Relaxed surfaces of CaPd3V4O12 (Im-3)

Miller indices refer to the conventional cell with roughly a = 7.4 Å. A slab's termination, or an adsorbate's site, needn't be the most stable one. Unless it was free, the lattice is the bulk crystal's, which may come from another functional.

A (211) slab (4 Ca, 48 O, 12 Pd and 16 V atoms, net moment 14 μB), relaxed in r2SCAN with the first 31 atoms held:
80
Lattice="6.3993 0 0 0 10.45 0 0 0 28.0018" pbc="T T F"
O 2.599 8.916 11.772
O 2.039 6.188 11.969
O 4.36 4.654 12.195
O 4.172 0.571 12.328
V 1.067 2.612 12.261
Pd 4.266 2.612 12.261
V 1.067 7.837 12.261
Pd 4.266 7.837 12.261
O 0.094 9.487 12.554
O 5.933 6.759 12.751
O 0.466 4.262 13.081
O 2.599 2.498 13.44
O 0.094 1.534 13.543
Ca 2.133 0 13.77
V 5.333 0 13.77
Pd 2.133 5.225 13.77
V 5.333 5.225 13.77
O 4.172 8.916 13.996
O 1.667 7.952 14.099
O 3.8 6.188 14.459
O 4.732 3.691 14.788
O 4.172 0.963 14.985
O 0.094 9.879 15.212
Pd 0 2.612 15.278
V 3.2 2.612 15.278
O 6.306 5.796 15.344
Pd 0 7.837 15.278
V 3.2 7.837 15.278
O 2.227 4.262 15.571
O 1.667 1.534 15.768
O 2.599 9.487 16.098
O 0.116 9.876 6.894
O 2.046 1.437 7.22
Ca 4.308 10.361 7.786
V 1.05 0.269 7.966
O 4.247 7.838 8.144
O 0.204 3.417 8.595
O 6.139 0.953 8.945
Pd 2.222 7.707 8.945
O 2.277 9.762 8.862
Pd 2.031 2.609 8.952
O 2.231 5.764 9.334
O 3.762 1.608 9.363
V 5.275 2.783 9.46
O 4.377 4.238 9.578
V 5.059 7.897 9.629
O 0.363 7.552 9.904
O 4.722 9.593 10.024
O 4.364 6.65 10.61
V 3.05 5.119 10.676
V 3.14 0.059 10.801
O 1.944 3.626 10.794
Ca 0.005 5.234 10.813
Pd 0.03 10.43 10.761
O 5.908 2.721 11.093
O 1.646 0.979 11.398
O 4.754 7.652 16.465
Ca 4.267 5.202 16.633
O 2.302 6.765 16.573
V 1.058 5.439 16.807
Pd 4.219 10.442 16.819
V 1.153 0.043 16.938
O 6.336 3.73 16.986
O 3.87 2.763 17.252
O 5.829 0.985 17.561
O 6.371 6.136 17.966
O 0.521 8.825 18.037
V 5.589 2.645 18.132
V 5.369 7.985 18.107
O 2.381 4.712 18.187
O 1.968 0.702 18.254
Pd 2.205 2.669 18.392
O 4.319 9.24 18.492
Pd 2.251 7.799 18.61
O 4.041 6.761 19.15
O 0.425 2.726 19.385
O 4.701 4.05 19.505
V 3.339 5.178 19.597
Pd 0.233 4.646 20.312
O 2.271 5.107 20.863

A (211) slab (4 Ca, 48 O, 12 Pd and 16 V atoms, net moment 14 μB), relaxed in r2SCAN with the first 32 atoms held:
80
Lattice="6.3993 0 0 0 10.45 0 0 0 27.4457" pbc="T T F"
O 6.306 8.916 11.442
O 3.8 7.952 11.545
O 5.933 6.188 11.904
O 0.466 3.691 12.234
O 6.306 0.963 12.431
Pd 2.133 2.612 12.724
V 5.333 2.612 12.724
Pd 2.133 7.837 12.724
V 5.333 7.837 12.724
O 2.227 9.879 12.657
O 2.039 5.796 12.79
O 4.36 4.262 13.016
O 3.8 1.534 13.214
O 4.732 9.487 13.543
O 0.466 7.723 13.902
O 4.36 6.759 14.006
Pd 0 0 14.232
V 3.2 0 14.232
Ca 0 5.225 14.232
V 3.2 5.225 14.232
O 2.039 3.691 14.459
O 5.933 2.727 14.562
O 1.667 0.963 14.921
O 2.599 8.916 15.25
O 2.039 6.188 15.448
V 1.067 2.612 15.74
Pd 4.266 2.612 15.74
O 4.36 4.654 15.674
V 1.067 7.837 15.74
Pd 4.266 7.837 15.74
O 4.172 0.571 15.807
O 0.094 9.487 16.033
O 6.313 10.334 7.143
O 4.297 4.393 7.624
O 6.337 6.374 7.673
Pd 1.955 0.101 7.901
Ca 2.096 5.089 8.294
V 5.259 10.393 8.419
O 3.83 0.97 8.49
O 1.806 2.733 8.497
V 5.285 5.371 8.536
O 4.613 8.837 9.003
O 4.053 6.296 9.399
Pd 6.383 7.823 9.443
Pd 6.376 2.524 9.548
O 0.119 4.519 9.545
O 6.208 0.521 9.805
V 3.02 2.483 9.752
V 3.029 7.961 9.895
O 2.213 9.549 9.944
O 1.648 6.746 9.973
O 2.626 4.258 10.46
O 4.696 2.452 10.668
O 2.214 1.485 11.009
Pd 4.28 5.212 11.197
V 1.063 5.195 11.289
V 1.02 10.348 11.295
Ca 4.258 0.035 11.377
O 5.977 6.794 16.283
O 0.479 4.205 16.613
O 2.614 2.468 16.896
O 0.178 1.508 17.098
Pd 2.101 5.227 17.219
Ca 2.153 0.06 17.322
O 4.171 9.006 17.374
V 5.415 0.2 17.466
V 5.467 5.153 17.519
O 3.783 6.07 17.876
O 1.777 8.082 18.12
O 4.223 0.981 18.366
V 3.5 7.73 18.373
V 3.131 2.834 18.585
O 4.868 3.575 18.569
O 6.358 9.882 18.694
O 6.203 5.951 18.79
O 2.189 4.218 18.93
Pd 0.259 2.621 19.047
Pd 6.324 7.933 18.976
O 2.118 1.782 19.476
O 4.397 7.962 19.755

A (110) slab (2 Ca, 24 O, 6 Pd and 8 V atoms, net moment 8 μB), relaxed in r2SCAN with the first 16 atoms held:
40
Lattice="6.3993 0 0 -2.1331 6.0333 0 0 0 24.899" pbc="T T F"
O 1.667 3.346 10.971
V 1.067 1.508 11.086
Pd 4.266 1.508 11.086
Pd 0 4.525 11.086
V 3.2 4.525 11.086
O -1.667 5.704 11.201
O -0.466 1.998 12.164
O 2.227 5.807 12.164
O 2.039 1.216 12.735
O 3.8 3.705 12.735
O -0.094 4.591 13.127
Ca 0 0 13.698
V 3.2 0 13.698
V -1.067 3.017 13.698
Pd 2.133 3.017 13.698
O 4.36 1.442 14.269
O 2.06 0.302 7.38
O 4.668 3.991 7.38
O 4.157 1.586 8.068
Pd -1.901 5.869 8.141
Ca 2.169 2.991 8.501
V 3.219 0.101 8.614
V 5.244 2.965 8.614
O 0.235 1.744 8.958
O 0.233 4.36 9.047
O 2.7 5.231 8.958
O 2.595 1.029 10.02
O 4.161 3.243 10.02
O 0.489 2.29 14.639
O 2.27 4.81 14.639
O 2.103 0.201 15.325
O 4.778 3.983 15.325
V 1.048 1.663 16.23
V 3.048 4.491 16.23
O 6.052 0.245 16.304
Pd 4.402 1.412 16.424
Pd 0.013 4.516 16.4
O 2.737 2.59 16.534
O 0.125 2.652 17.262
O 1.807 5.032 17.262

A (310) slab (5 Ca, 60 O, 15 Pd and 20 V atoms, net moment 18.1 μB), relaxed in r2SCAN with the first 40 atoms held:
100
Lattice="7.3893 0 0 -3.6946 11.6834 0 0 0 28.3026" pbc="T T F"
O 0 0.153 12.008
O -1.525 8.054 12.183
O 1.525 8.054 12.183
O 2.332 1.65 12.336
O 5.057 1.65 12.336
O 3.695 3.964 12.256
V 1.847 3.505 12.614
V 5.542 3.505 12.614
Pd 0 9.347 12.614
Ca 3.695 9.347 12.614
O -1.362 5.36 12.892
O 1.362 5.36 12.892
O 0 3.046 12.972
O -1.525 10.639 13.045
O 1.525 10.639 13.045
O 3.695 6.857 13.22
Pd 0 1.168 13.783
Pd 3.695 1.168 13.783
V -1.847 7.01 13.783
V 1.847 7.01 13.783
O 0 7.163 14.345
O 2.17 3.381 14.52
O 5.219 3.381 14.52
O 3.695 10.975 14.593
O -2.332 8.661 14.673
O 2.332 8.661 14.673
Ca 0 4.673 14.951
Pd 3.695 4.673 14.951
V -1.847 10.515 14.951
V 1.847 10.515 14.951
O 2.332 0.686 15.229
O 5.057 0.686 15.229
O 0 10.056 15.309
O 2.17 5.966 15.382
O 5.219 5.966 15.382
O 0 2.184 15.557
V 1.847 2.337 16.119
V 5.542 2.337 16.119
Pd 0 8.178 16.119
Pd 3.695 8.178 16.119
O 2.166 5.515 7.711
O 5.158 5.486 7.734
Pd 3.681 6.838 7.98
Ca 0.1 7.111 8.063
O -2.156 8.138 8.406
O 2.189 8.185 8.416
O 0.042 4.656 8.589
Pd 3.714 9.751 8.963
V -1.533 4.86 9.179
V 2.006 4.972 9.353
O 3.704 4.651 9.698
O 1.52 0.968 9.909
O 0.052 8.581 9.883
O 5.884 0.958 9.98
Pd -0.009 2.248 10.125
O -1.343 6.331 10.092
O 1.333 6.391 10.107
V -1.875 8.304 10.25
V 1.774 8.393 10.266
Ca 3.651 2.303 10.397
O 1.528 3.533 10.446
O 5.805 3.505 10.483
O -2.234 10.084 10.566
O 2.25 10.079 10.559
O 3.682 7.731 10.689
O 0.002 11.612 10.903
V 5.327 0.033 11.333
V 1.672 0.046 11.375
Pd 3.693 5.833 11.449
Pd 0 5.812 11.526
O 3.695 2.425 16.699
O -2.124 10.441 17.012
O 2.115 10.45 17.011
Ca 3.694 0.102 17.139
O 1.339 3.987 17.07
O 6.019 4.006 17.101
O 0.017 6.302 17.05
V 1.916 5.767 17.166
V 5.493 5.782 17.176
Pd 3.693 11.676 17.515
O 2.344 7.625 17.634
O -2.357 7.598 17.674
O 3.638 5.373 17.782
O 1.55 1.288 17.898
O 5.843 1.296 17.898
O -0.005 9.192 18.1
V -1.808 9.166 18.206
V 1.8 9.172 18.201
Pd 3.681 3.531 18.616
Pd -0.003 3.705 18.561
O 3.697 1.579 19.539
V 1.887 1.728 19.601
V 5.506 1.734 19.603
O -2.291 9.521 19.742
O 2.299 9.518 19.735
O 1.394 3.316 19.964
O 5.998 3.319 19.973
Pd 3.697 10.885 20.293
O 1.353 0.627 20.721
O 6.042 0.629 20.718

A (321) slab (6 Ca, 72 O, 18 Pd and 24 V atoms, net moment 24 μB), relaxed in r2SCAN with the first 49 atoms held:
120
Lattice="6.3993 0 0 -2.1331 15.9626 0 0 0 27.6166" pbc="T T F"
O -0.094 7.572 11.54
Pd 2.133 1.14 11.608
V 5.333 1.14 11.608
V 1.067 9.121 11.608
Ca 4.266 9.121 11.608
O 2.227 10.671 11.676
O 2.599 13.437 11.737
O 4.732 11.636 11.756
O 1.667 15.952 11.885
O 4.36 2.704 12.207
O 2.039 4.254 12.275
Pd 2.133 6.271 12.595
V 5.333 6.271 12.595
V 1.067 14.252 12.595
Pd 4.266 14.252 12.595
O 2.227 8.288 12.916
O -0.094 9.838 12.984
O 0.466 12.553 13.306
O 5.933 0.906 13.435
O 2.039 1.871 13.515
O -0.466 15.068 13.454
Ca 0 3.421 13.583
V 3.2 3.421 13.583
V -1.067 11.402 13.583
Pd 2.133 11.402 13.583
O 4.36 4.97 13.65
O 0.466 5.936 13.731
O 4.732 7.736 13.712
O 3.8 10.251 13.86
O 4.36 12.966 14.182
O 2.039 14.516 14.25
V 1.067 0.57 14.57
Pd 4.266 0.57 14.57
Pd 0 8.551 14.57
V 3.2 8.551 14.57
O 4.36 2.587 14.891
O 2.039 4.137 14.959
O 2.599 6.852 15.28
O 1.667 9.367 15.429
O -0.466 11.167 15.409
O 2.039 12.133 15.49
V 1.067 5.701 15.558
Pd 4.266 5.701 15.558
Ca 0 13.682 15.558
V 3.2 13.682 15.558
O 4.36 15.232 15.625
O 2.599 0.235 15.706
O 0.466 2.035 15.687
O -0.466 4.55 15.835
O 4.463 4.172 6.731
O 0.085 6.008 7.431
O 2.326 1.872 7.517
O -0.112 10.039 7.545
Ca 2.252 4.384 7.688
V 5.419 4.781 7.936
Pd 0.228 1.507 8.244
O -1.699 15.41 8.239
Pd 1.889 10.372 8.251
O 0.181 3.606 8.615
V -1.111 9.679 8.823
V 3.02 1.639 9.031
O 4.104 5.37 9.007
O 4.68 7.999 9.106
O 3.834 10.596 9.142
O 4.689 1.159 9.182
Pd 0.027 6.909 9.423
O 1.683 12.157 9.5
O 4.045 13.302 9.549
O 2.666 3.247 9.721
O 1.675 5.703 9.691
V -1.327 14.686 9.713
Ca 2.077 14.683 9.71
O 2.271 0.244 9.751
V 3.076 6.922 9.826
O 2.265 8.411 10.207
O -0.193 9.919 10.317
Pd -0.031 11.935 10.517
Pd 4.336 3.984 10.606
V 3.159 11.973 10.618
V 1.032 4.002 10.661
O 0.124 13.936 10.707
O 4.102 15.519 10.943
O 0.454 2.265 11.212
O -0.458 4.821 11.444
O 3.789 6.62 11.455
O 0.218 7.19 16.177
O 4.187 8.857 16.226
Pd 2.048 2.809 16.549
V 1.031 10.871 16.489
Pd 4.317 10.838 16.564
V 5.473 2.847 16.733
O 4.44 12.845 16.855
O 1.993 14.457 16.864
V 3.274 0.153 17.388
O 3.728 3.543 17.366
O 4.173 6.594 17.384
O 4.799 0.978 17.623
Ca 2.131 8.059 17.561
O 0.182 9.509 17.639
O 2.616 10.553 17.665
O 0.511 12.335 17.679
V -1.018 8.205 17.838
O 1.974 1.298 17.92
O 1.78 5.515 17.974
V 3.496 5.122 18.11
O -0.21 3.32 18.179
Pd -1.794 15.925 18.172
O -0.181 14.79 18.288
V -1.167 13.051 18.476
Pd 2.142 13.338 18.479
Pd -0.091 5.222 18.77
O -0.083 7.205 18.873
O 4.267 8.91 18.885
O 3.866 14.213 18.995
V 3.085 10.639 19.389
O 4.383 5.101 19.519
O -1.491 11.605 19.504
Pd 0.27 10.459 19.797
O 2.298 12.026 19.98
O 2.108 9.488 20.115
